Relaxed surfaces of Ni3Rh2Ga4AgBi (Cmcm)

Miller indices refer to the conventional cell with roughly a = 4.2 Å, b = 35.6 Å, c = 4.2 Å. A slab's termination, or an adsorbate's site, needn't be the most stable one. Unless it was free, the lattice is the bulk crystal's, which may come from another functional.

A (010) slab (2 Ag, 2 Bi, 8 Ga, 6 Ni and 4 Rh atoms), relaxed in r2SCAN:
22
Lattice="4.2249 0 0 0 4.2313 0 0 0 29.4973" pbc="T T F"
Bi 0 3.173 7.18
Ag 2.112 1.058 7.491
Ni 0 1.058 9.129
Ni 2.112 3.173 9.127
Ga 0 3.173 10.338
Ga 2.112 1.058 10.359
Rh 0 1.058 11.93
Rh 2.112 3.173 11.93
Ga 2.112 1.058 13.398
Ga 0 3.173 13.387
Ni 0 1.058 14.749
Ni 2.112 3.173 14.749
Ga 2.112 1.058 16.11
Ga 0 3.173 16.1
Rh 0 1.058 17.568
Rh 2.112 3.173 17.568
Ga 0 3.173 19.139
Ga 2.112 1.058 19.159
Ni 0 1.058 20.37
Ni 2.112 3.173 20.369
Ag 0 3.173 22.006
Bi 2.112 1.058 22.317

A (010) slab (2 Ag, 2 Bi, 8 Ga, 6 Ni and 4 Rh atoms), relaxed in RPBE:
22
Lattice="4.2249 0 0 0 4.2313 0 0 0 29.7136" pbc="T T F"
Bi 0 3.173 6.92
Ag 2.112 1.058 7.228
Ni 0 1.058 8.965
Ni 2.112 3.173 8.964
Ga 2.112 1.058 10.266
Ga 0 3.173 10.253
Rh 0 1.058 11.881
Rh 2.112 3.173 11.88
Ga 2.112 1.058 13.431
Ga 0 3.173 13.422
Ni 0 1.058 14.857
Ni 2.112 3.173 14.857
Ga 2.112 1.058 16.292
Ga 0 3.173 16.282
Rh 0 1.058 17.833
Rh 2.112 3.173 17.833
Ga 0 3.173 19.448
Ga 2.112 1.058 19.461
Ni 0 1.058 20.749
Ni 2.112 3.173 20.748
Ag 0 3.173 22.486
Bi 2.112 1.058 22.793

A (010) slab with H added as an adsorbate (8 Ag, 8 Bi, 32 Ga, 1 H, 24 Ni and 16 Rh atoms), relaxed in RPBE with the first 48 atoms held:
89
Lattice="0 8.4627 0 -8.4498 -4.2313 0 0 0 29.7136" pbc="T T F"
Bi -4.225 -1.058 5.67
Bi -4.225 3.173 5.67
Bi 0 3.173 5.67
Bi 0 7.405 5.67
Ag -6.337 -3.173 5.978
Ag -6.337 1.058 5.978
Ag -2.112 1.058 5.978
Ag -2.112 5.289 5.978
Ni -6.337 -1.058 7.714
Ni -2.112 -1.058 7.714
Ni -4.225 1.058 7.715
Ni 0 1.058 7.715
Ni -6.337 3.173 7.714
Ni -2.112 3.173 7.714
Ni -4.225 5.289 7.715
Ni 0 5.289 7.715
Ga -6.337 -3.173 9.016
Ga -4.225 -1.058 9.003
Ga -6.337 1.058 9.016
Ga -2.112 1.058 9.016
Ga -4.225 3.173 9.003
Ga 0 3.173 9.003
Ga -2.112 5.289 9.016
Ga 0 7.405 9.003
Rh -6.337 -1.058 10.63
Rh -2.112 -1.058 10.63
Rh -4.225 1.058 10.631
Rh 0 1.058 10.631
Rh -6.337 3.173 10.63
Rh -2.112 3.173 10.63
Rh -4.225 5.289 10.631
Rh 0 5.289 10.631
Ga -6.337 -3.173 12.181
Ga -4.225 -1.058 12.172
Ga -6.337 1.058 12.181
Ga -2.112 1.058 12.181
Ga -4.225 3.173 12.172
Ga 0 3.173 12.172
Ga -2.112 5.289 12.181
Ga 0 7.405 12.172
Ni -6.337 -1.058 13.607
Ni -2.112 -1.058 13.607
Ni -4.225 1.058 13.607
Ni 0 1.058 13.607
Ni -6.337 3.173 13.607
Ni -2.112 3.173 13.607
Ni -4.225 5.289 13.607
Ni 0 5.289 13.607
Ga -4.224 -1.052 15.034
Ga -6.332 1.064 15.045
Ga -2.117 1.055 15.044
Ga -4.225 3.17 15.04
Ga -0.003 3.177 15.034
Ga -6.335 5.289 15.04
Ga -2.11 5.281 15.041
Ga -0.002 7.407 15.033
Rh -8.448 -3.172 16.571
Rh -6.339 -1.051 16.575
Rh -4.224 1.056 16.605
Rh -6.336 3.174 16.594
Rh -2.115 3.16 16.598
Rh -4.218 5.292 16.58
Rh 0 5.295 16.58
Rh -2.115 7.401 16.576
Ga -4.235 -1.053 18.209
Ga -2.088 1.018 18.234
Ga -6.328 1.075 18.227
Ga -8.44 3.187 18.203
Ga -4.235 3.18 18.208
Ga -0.017 3.189 18.198
Ga -2.121 5.239 18.199
Ga -6.307 5.301 18.18
Ni -8.364 -3.142 19.468
Ni -6.355 -1.054 19.498
Ni -4.197 1.101 19.524
Ni -2.169 3.104 19.523
Ni -6.31 3.22 19.538
Ni -4.228 5.275 19.534
Ni -0.004 5.314 19.488
Ni -2.129 7.303 19.468
Ag -4.23 -1.019 21.215
Ag -0.065 3.19 21.217
Ag -0.034 7.462 21.204
Ag -4.301 3.262 21.406
Bi -6.371 1.06 21.488
Bi -2.107 5.34 21.522
Bi -6.4 -3.115 21.555
Bi -2.222 1.164 21.642
H -3.609 2.548 22.857

A (010) slab with H added as an adsorbate (8 Ag, 8 Bi, 32 Ga, 1 H, 24 Ni and 16 Rh atoms), relaxed in RPBE with the first 48 atoms held:
89
Lattice="0 8.4627 0 -8.4498 -4.2313 0 0 0 29.7136" pbc="T T F"
Bi -4.225 -1.058 5.67
Bi -4.225 3.173 5.67
Bi 0 3.173 5.67
Bi 0 7.405 5.67
Ag -6.337 -3.173 5.978
Ag -6.337 1.058 5.978
Ag -2.112 1.058 5.978
Ag -2.112 5.289 5.978
Ni -6.337 -1.058 7.714
Ni -2.112 -1.058 7.714
Ni -4.225 1.058 7.715
Ni 0 1.058 7.715
Ni -6.337 3.173 7.714
Ni -2.112 3.173 7.714
Ni -4.225 5.289 7.715
Ni 0 5.289 7.715
Ga -6.337 -3.173 9.016
Ga -4.225 -1.058 9.003
Ga -6.337 1.058 9.016
Ga -2.112 1.058 9.016
Ga -4.225 3.173 9.003
Ga 0 3.173 9.003
Ga -2.112 5.289 9.016
Ga 0 7.405 9.003
Rh -6.337 -1.058 10.63
Rh -2.112 -1.058 10.63
Rh -4.225 1.058 10.631
Rh 0 1.058 10.631
Rh -6.337 3.173 10.63
Rh -2.112 3.173 10.63
Rh -4.225 5.289 10.631
Rh 0 5.289 10.631
Ga -6.337 -3.173 12.181
Ga -4.225 -1.058 12.172
Ga -6.337 1.058 12.181
Ga -2.112 1.058 12.181
Ga -4.225 3.173 12.172
Ga 0 3.173 12.172
Ga -2.112 5.289 12.181
Ga 0 7.405 12.172
Ni -6.337 -1.058 13.607
Ni -2.112 -1.058 13.607
Ni -4.225 1.058 13.607
Ni 0 1.058 13.607
Ni -6.337 3.173 13.607
Ni -2.112 3.173 13.607
Ni -4.225 5.289 13.607
Ni 0 5.289 13.607
Ga -6.335 -3.171 15.042
Ga -4.225 -1.058 15.039
Ga -6.335 1.055 15.042
Ga -2.116 1.055 15.042
Ga -4.225 3.173 15.035
Ga 0 3.173 15.033
Ga -2.116 5.292 15.042
Ga -0.001 7.405 15.034
Rh -6.335 -1.058 16.594
Rh -2.116 -1.058 16.596
Rh -4.226 1.06 16.592
Rh -0.001 1.057 16.574
Rh -6.337 3.173 16.577
Rh -2.113 3.173 16.577
Rh -4.226 5.287 16.592
Rh -0.001 5.29 16.574
Ga -6.335 -3.17 18.209
Ga -8.432 -1.058 18.2
Ga -4.226 -1.058 18.206
Ga -6.335 1.054 18.209
Ga -2.12 1.053 18.21
Ga -4.223 3.173 18.21
Ga -2.12 5.294 18.21
Ga -0.019 7.405 18.205
Ni -6.287 -1.058 19.53
Ni -2.17 -1.058 19.538
Ni -4.229 1.016 19.529
Ni -0.005 1.06 19.48
Ni -6.333 3.173 19.483
Ni -2.11 3.173 19.485
Ni -4.229 5.331 19.529
Ni -0.005 5.287 19.48
Ag -8.441 -1.058 21.209
Ag -8.447 3.173 21.204
Ag -4.221 3.173 21.208
Bi -6.334 -3.167 21.519
Ag -4.211 -1.058 21.475
Bi -6.334 1.051 21.519
Bi -2.102 1.057 21.517
Bi -2.102 5.29 21.517
H -4.361 -1.058 23.159

A (010) slab with H added as an adsorbate (8 Ag, 8 Bi, 32 Ga, 1 H, 24 Ni and 16 Rh atoms), relaxed in RPBE with the first 48 atoms held:
89
Lattice="0 8.4627 0 -8.4498 -4.2313 0 0 0 29.7136" pbc="T T F"
Bi -4.225 -1.058 5.67
Bi -4.225 3.173 5.67
Bi 0 3.173 5.67
Bi 0 7.405 5.67
Ag -6.337 -3.173 5.978
Ag -6.337 1.058 5.978
Ag -2.112 1.058 5.978
Ag -2.112 5.289 5.978
Ni -6.337 -1.058 7.714
Ni -2.112 -1.058 7.714
Ni -4.225 1.058 7.715
Ni 0 1.058 7.715
Ni -6.337 3.173 7.714
Ni -2.112 3.173 7.714
Ni -4.225 5.289 7.715
Ni 0 5.289 7.715
Ga -6.337 -3.173 9.016
Ga -4.225 -1.058 9.003
Ga -6.337 1.058 9.016
Ga -2.112 1.058 9.016
Ga -4.225 3.173 9.003
Ga 0 3.173 9.003
Ga -2.112 5.289 9.016
Ga 0 7.405 9.003
Rh -6.337 -1.058 10.63
Rh -2.112 -1.058 10.63
Rh -4.225 1.058 10.631
Rh 0 1.058 10.631
Rh -6.337 3.173 10.63
Rh -2.112 3.173 10.63
Rh -4.225 5.289 10.631
Rh 0 5.289 10.631
Ga -6.337 -3.173 12.181
Ga -4.225 -1.058 12.172
Ga -6.337 1.058 12.181
Ga -2.112 1.058 12.181
Ga -4.225 3.173 12.172
Ga 0 3.173 12.172
Ga -2.112 5.289 12.181
Ga 0 7.405 12.172
Ni -6.337 -1.058 13.607
Ni -2.112 -1.058 13.607
Ni -4.225 1.058 13.607
Ni 0 1.058 13.607
Ni -6.337 3.173 13.607
Ni -2.112 3.173 13.607
Ni -4.225 5.289 13.607
Ni 0 5.289 13.607
Ga -6.344 -3.175 15.049
Ga -4.224 -1.059 15.032
Ga -6.339 1.058 15.044
Ga -2.106 1.057 15.049
Ga -4.225 3.172 15.032
Ga 0 3.165 15.038
Ga -2.111 5.289 15.044
Ga 0 7.413 15.038
Rh -6.339 -1.063 16.585
Rh -2.111 -1.055 16.589
Rh -4.23 1.056 16.578
Rh 0 1.056 16.636
Rh -6.339 3.177 16.589
Rh -2.11 3.168 16.585
Rh -4.22 5.288 16.578
Rh 0 5.29 16.576
Ga -4.225 -1.063 18.192
Ga -6.346 1.059 18.208
Ga -2.123 1.057 18.219
Ga -4.224 3.168 18.192
Ga 0 3.184 18.203
Ga -6.327 5.288 18.219
Ga -2.104 5.29 18.208
Ga 0 7.399 18.21
Ni -6.338 -1.055 19.504
Ni -2.117 -1.058 19.516
Ni -4.241 1.048 19.484
Ni 0 1.067 19.548
Ni -6.333 3.173 19.516
Ni -2.111 3.177 19.504
Ni -4.209 5.279 19.484
Ni 0 5.292 19.506
H 0 1.164 21.128
Ag -4.241 -1.071 21.229
Ag -4.209 3.16 21.229
Ag 0 3.214 21.249
Ag 0 7.381 21.25
Bi -2.271 1.032 21.585
Bi -6.317 1.059 21.568
Bi -6.179 5.263 21.585
Bi -2.133 5.291 21.568
